Relaxed surfaces of CdPt (P4/mmm)

Miller indices refer to the conventional cell with roughly a = 3.0 Å, c = 3.8 Å. A slab's termination, or an adsorbate's site, needn't be the most stable one. Unless it was free, the lattice is the bulk crystal's, which may come from another functional.

A (101) slab (7 Cd and 7 Pt atoms), relaxed in r2SCAN:
14
Lattice="2.9776 0 0 0 4.8577 0 0 0 28.4959" pbc="T T F"
Cd 0 3.004 7.061
Pt 1.489 0.566 7.326
Pt 1.489 3.613 9.545
Cd 0 1.223 9.571
Pt 1.489 1.802 11.909
Cd 0 4.231 11.888
Cd 0 2.415 14.248
Pt 1.489 4.843 14.248
Cd 0 0.599 16.608
Pt 1.489 3.027 16.587
Cd 0 3.606 18.925
Pt 1.489 1.216 18.951
Pt 1.489 4.263 21.17
Cd 0 1.825 21.434

A (110) slab (7 Cd and 7 Pt atoms), relaxed in r2SCAN:
14
Lattice="3.8381 0 0 0 4.211 0 0 0 27.013" pbc="T T F"
Cd 0 2.106 7.004
Pt 1.919 0 7.396
Cd 0 0 9.332
Pt 1.919 2.106 9.254
Pt 1.919 0 11.404
Cd 0 2.106 11.389
Cd 0 0 13.507
Pt 1.919 2.106 13.507
Pt 1.919 0 15.609
Cd 0 2.106 15.624
Cd 0 0 17.681
Pt 1.919 2.106 17.759
Pt 1.919 0 19.617
Cd 0 2.106 20.009

A (100) slab (10 Cd and 10 Pt atoms), relaxed in r2SCAN:
20
Lattice="2.9776 0 0 0 7.6762 0 0 0 29.2681" pbc="T T F"
Pt 1.489 5.757 7.62
Cd 0 0.18 8.551
Cd 0 3.658 8.551
Pt 1.489 1.919 10.124
Pt 1.489 5.757 10.274
Cd 0 0.024 11.647
Cd 0 3.814 11.647
Pt 1.489 5.757 13.127
Pt 1.489 1.919 13.168
Cd 0 0 14.634
Cd 0 3.838 14.634
Pt 1.489 1.919 16.141
Pt 1.489 5.757 16.1
Cd 0 3.862 17.622
Cd 0 7.652 17.622
Pt 1.489 1.919 18.994
Pt 1.489 5.757 19.144
Cd 0 4.018 20.717
Cd 0 7.496 20.717
Pt 1.489 1.919 21.648

A (201) slab (22 Cd and 22 Pt atoms), relaxed in r2SCAN:
44
Lattice="2.9776 0 0 0 16.467 0 0 0 29.6485" pbc="T T F"
Cd 0 16.245 7.192
Pt 1.489 14.071 8.082
Pt 1.489 5.61 8.181
Cd 0 3.335 8.318
Cd 0 11.755 8.408
Pt 1.489 1.165 9.171
Pt 1.489 9.648 9.427
Cd 0 7.32 9.774
Cd 0 15.374 10.052
Pt 1.489 4.788 10.697
Pt 1.489 13.026 10.71
Cd 0 2.458 11.254
Cd 0 10.78 11.445
Pt 1.489 0.157 12.078
Pt 1.489 8.396 12.052
Cd 0 6.107 12.683
Cd 0 14.275 12.775
Pt 1.489 3.76 13.357
Pt 1.489 11.964 13.528
Cd 0 1.438 14.086
Cd 0 9.641 14.179
Pt 1.489 7.331 14.824
Pt 1.489 15.564 14.824
Cd 0 5.02 15.469
Cd 0 13.223 15.562
Pt 1.489 2.698 16.121
Pt 1.489 10.901 16.291
Cd 0 0.386 16.873
Cd 0 8.554 16.966
Pt 1.489 6.265 17.596
Pt 1.489 14.505 17.571
Cd 0 3.881 18.203
Cd 0 12.203 18.395
Pt 1.489 1.635 18.938
Pt 1.489 9.873 18.951
Cd 0 15.754 19.597
Cd 0 7.341 19.874
Pt 1.489 5.013 20.222
Pt 1.489 13.496 20.477
Cd 0 2.906 21.24
Cd 0 11.326 21.33
Pt 1.489 9.051 21.467
Pt 1.489 0.59 21.566
Cd 0 14.883 22.456
